Relaxed point defects in Y3Ga5O12 (Ia-3d)

Each is one defect in a periodic cell, named by the atoms that it adds and removes. Nearby atoms may have rearranged, and its site needn't be the most stable one. Unless it was free, the lattice is the bulk crystal's, which may come from another functional.

One interstitial Al atom (AlGa20O48Y12, charge +3), loosely relaxed in r2SCAN:
81
Lattice="6.1412 6.1412 -6.1412 6.1412 6.1412 6.1412 6.1412 -6.1412 -6.1412" pbc="T T T"
O 11.941 0.689 -10.553
Ga 10.736 -0.175 -9.495
O 13.293 2.247 -8.779
O 9.822 1.289 -8.612
O 11.918 -0.152 -8.064
Al 11.568 1.78 -8.122
Ga 12.945 3.961 -8.087
O 8.564 3.345 -7.393
O 7.988 -0.318 -6.83
O 6.823 -4.316 -6.556
O 11.539 1.836 -6.393
O 13.005 4.379 -6.363
Ga 9.206 -1.549 -6.151
Ga 9.245 4.586 -6.187
Y 15.368 4.589 -6.073
Y 9.169 1.531 -6.043
Ga 12.274 6.182 -6.049
O 6.827 1.819 -5.743
O 7.993 5.779 -5.505
O 10.427 -0.367 -5.423
O 14.145 6.519 -5.408
O 8.512 -2.772 -4.903
O 14.662 2.69 -4.913
O 9.849 3.428 -4.886
Y 6.12 -3.103 -4.774
Y 12.263 3.07 -4.651
Ga 6.126 3.066 -4.584
O 6.426 -0.745 -4.277
O 12.616 0.658 -4.251
O 11.947 5.469 -4.255
O 15.606 4.84 -3.788
O 9.532 7.346 -3.756
O 8.907 1.236 -3.745
O 4.899 2.368 -3.389
O 13.507 8.526 -3.404
O 7.31 3.779 -3.344
Ga 7.627 0.129 -3.188
Y 10.778 0.013 -3.075
Y 4.56 0.08 -3.112
Ga 9.229 3.099 -3.051
Y 7.733 6.069 -3.132
Y 13.791 6.134 -3.06
Ga 10.749 6.14 -3.039
O 11.038 2.369 -2.76
O 13.514 3.764 -2.756
O 5.061 -2.607 -2.623
O 8.508 -1.383 -2.415
O 2.715 1.215 -2.367
O 9.556 4.911 -2.369
O 6.469 0.631 -1.845
O 11.941 6.863 -1.833
Ga 12.277 3.069 -1.603
Y 6.151 2.947 -1.51
Y 12.29 9.198 -1.505
O 3.786 3.431 -1.252
O 9.828 8.898 -1.27
O 8.521 2.712 -1.245
O 4.335 -0.349 -0.713
O 10.406 0.28 -0.743
O 7.965 6.438 -0.661
O 11.604 4.302 -0.391
Y 3.062 1.509 -0.035
Ga 9.227 1.528 -0.021
Y 9.214 4.609 -0.031
Ga 12.255 6.137 -0.026
Ga 9.185 7.663 -0.028
Ga 6.151 6.128 0.094
O 6.77 4.288 0.276
O 5.436 1.833 0.375
O 11.578 10.44 0.376
O 10.442 6.486 0.66
O 9.909 2.749 1.216
Ga 6.14 3.087 1.538
O 8.915 4.905 2.401
O 4.91 3.784 2.745
Ga 3.178 3.006 2.994
Ga 9.157 3.089 3.024
Ga 7.684 6.111 3.091
Ga 9.163 9.158 3.078
O 6.488 5.396 4.292
Ga 6.167 6.117 6.068

One interstitial Al atom (AlGa20O48Y12, charge +1), loosely relaxed in r2SCAN:
81
Lattice="6.1412 6.1412 -6.1412 6.1412 6.1412 6.1412 6.1412 -6.1412 -6.1412" pbc="T T T"
O 11.95 0.686 -10.509
Ga 10.726 -0.219 -9.496
O 11.023 3.317 -8.788
O 13.274 2.222 -8.704
O 9.755 1.151 -8.581
Al 11.544 1.715 -8.11
Ga 12.762 4.075 -8.145
O 11.907 -0.232 -8.048
O 8.543 3.333 -7.381
O 7.987 -0.328 -6.876
O 6.844 -4.277 -6.507
O 11.495 1.786 -6.376
O 13.039 4.346 -6.338
Ga 9.247 4.577 -6.198
Y 15.367 4.587 -6.151
Ga 9.18 -1.547 -6.145
Y 9.121 1.502 -5.996
O 6.807 1.877 -5.817
O 8.017 5.794 -5.505
O 10.413 -0.386 -5.408
O 14.154 6.529 -5.431
O 8.511 -2.75 -4.872
O 14.639 2.678 -4.917
O 9.83 3.411 -4.888
Y 6.135 -3.011 -4.69
Y 12.263 3.067 -4.675
Ga 6.131 3.071 -4.603
O 6.434 -0.583 -4.479
O 12.646 0.653 -4.254
O 11.94 5.484 -4.293
O 15.593 4.808 -3.825
O 8.799 1.188 -3.708
O 9.522 7.382 -3.744
O 4.885 2.396 -3.416
O 7.303 3.803 -3.365
O 13.537 8.495 -3.412
Ga 7.602 -0.116 -3.053
Y 4.655 0.093 -3.126
Ga 9.189 3.058 -3.06
Y 7.732 6.105 -3.108
Ga 10.745 6.148 -3.076
Y 13.801 6.121 -3.078
Y 10.75 0.026 -3.044
O 11.024 2.364 -2.764
O 13.491 3.741 -2.757
O 9.023 -1.26 -2.362
O 2.743 1.212 -2.356
O 9.556 4.916 -2.399
O 11.945 6.862 -1.875
O 6.505 0.852 -1.808
Ga 12.254 3.055 -1.585
Y 6.146 3.01 -1.524
Y 12.297 9.227 -1.525
O 3.761 3.434 -1.25
O 8.535 2.76 -1.236
O 9.874 8.843 -1.245
O 4.35 -0.376 -0.739
O 10.464 0.351 -0.679
O 7.94 6.412 -0.663
O 11.573 4.296 -0.404
Ga 12.237 6.18 -0.084
Ga 6.165 0.048 0.029
Y 3.082 1.518 -0.014
Ga 9.229 1.553 -0.028
Y 9.232 4.615 -0.024
Ga 9.14 7.657 -0.034
Ga 6.138 6.103 0.121
O 6.786 4.276 0.304
O 5.413 1.833 0.374
O 11.585 10.468 0.371
O 10.406 6.5 0.641
O 9.9 2.759 1.204
Ga 6.159 3.046 1.536
O 8.948 4.909 2.418
O 4.97 3.734 2.737
Ga 9.166 3.057 3.032
Ga 3.17 3.062 3.051
Ga 7.713 6.108 3.092
Ga 9.146 9.145 3.063
O 6.506 5.426 4.307
Ga 6.176 6.154 6.093

One interstitial Al atom (AlGa20O48Y12, charge +2, atomic moments summing to 0.8 μB), loosely relaxed in r2SCAN:
81
Lattice="6.1412 6.1412 -6.1412 6.1412 6.1412 6.1412 6.1412 -6.1412 -6.1412" pbc="T T T"
O 11.947 0.697 -10.518
Ga 10.732 -0.204 -9.493
O 11.073 3.388 -8.793
O 13.295 2.26 -8.734
O 9.777 1.2 -8.587
O 11.917 -0.197 -8.055
Al 11.554 1.741 -8.122
Ga 12.84 4.035 -8.121
O 8.549 3.339 -7.386
O 7.986 -0.324 -6.851
O 6.831 -4.295 -6.529
O 11.517 1.806 -6.388
O 13.032 4.359 -6.352
Ga 9.245 4.582 -6.195
Ga 9.189 -1.549 -6.145
Y 15.367 4.583 -6.115
Ga 12.29 6.181 -6.08
Y 9.148 1.518 -6.027
O 6.816 1.848 -5.783
O 8.006 5.789 -5.504
O 10.418 -0.379 -5.413
O 14.146 6.52 -5.422
O 8.507 -2.764 -4.888
O 14.65 2.679 -4.914
O 9.847 3.424 -4.89
Y 6.119 -3.062 -4.729
Y 12.264 3.066 -4.666
Ga 6.131 3.069 -4.595
O 6.44 -0.654 -4.381
O 11.944 5.476 -4.276
O 12.62 0.654 -4.247
O 15.6 4.819 -3.81
O 8.857 1.227 -3.738
O 9.527 7.365 -3.749
O 4.894 2.382 -3.402
O 7.307 3.796 -3.356
O 13.522 8.51 -3.409
Ga 7.63 0.033 -3.123
Y 10.747 0 -3.05
Y 4.609 0.082 -3.115
Ga 9.212 3.082 -3.057
Y 7.737 6.088 -3.118
Ga 10.749 6.145 -3.059
Y 13.797 6.129 -3.069
O 11.03 2.362 -2.76
O 13.502 3.751 -2.756
O 8.79 -1.298 -2.389
O 2.729 1.212 -2.361
O 9.559 4.912 -2.384
O 11.944 6.86 -1.854
O 6.496 0.758 -1.827
Ga 12.262 3.062 -1.594
Y 6.151 2.983 -1.517
Y 12.295 9.211 -1.515
O 3.773 3.435 -1.251
O 9.857 8.869 -1.256
O 8.526 2.736 -1.243
O 4.343 -0.362 -0.729
O 10.436 0.312 -0.706
O 7.954 6.425 -0.662
O 11.59 4.299 -0.394
Ga 12.252 6.156 -0.053
Y 3.074 1.515 -0.023
Ga 9.223 1.537 -0.028
Y 9.223 4.609 -0.025
Ga 9.167 7.658 -0.03
Ga 6.144 6.117 0.114
O 6.778 4.284 0.292
O 5.427 1.832 0.37
O 11.585 10.46 0.378
O 10.429 6.491 0.652
O 9.899 2.749 1.202
Ga 6.148 3.065 1.537
O 8.929 4.909 2.408
O 4.938 3.756 2.742
Ga 3.167 3.035 3.026
Ga 9.166 3.07 3.027
Ga 7.694 6.109 3.091
Ga 9.154 9.149 3.07
O 6.493 5.412 4.302
Ga 6.172 6.14 6.084
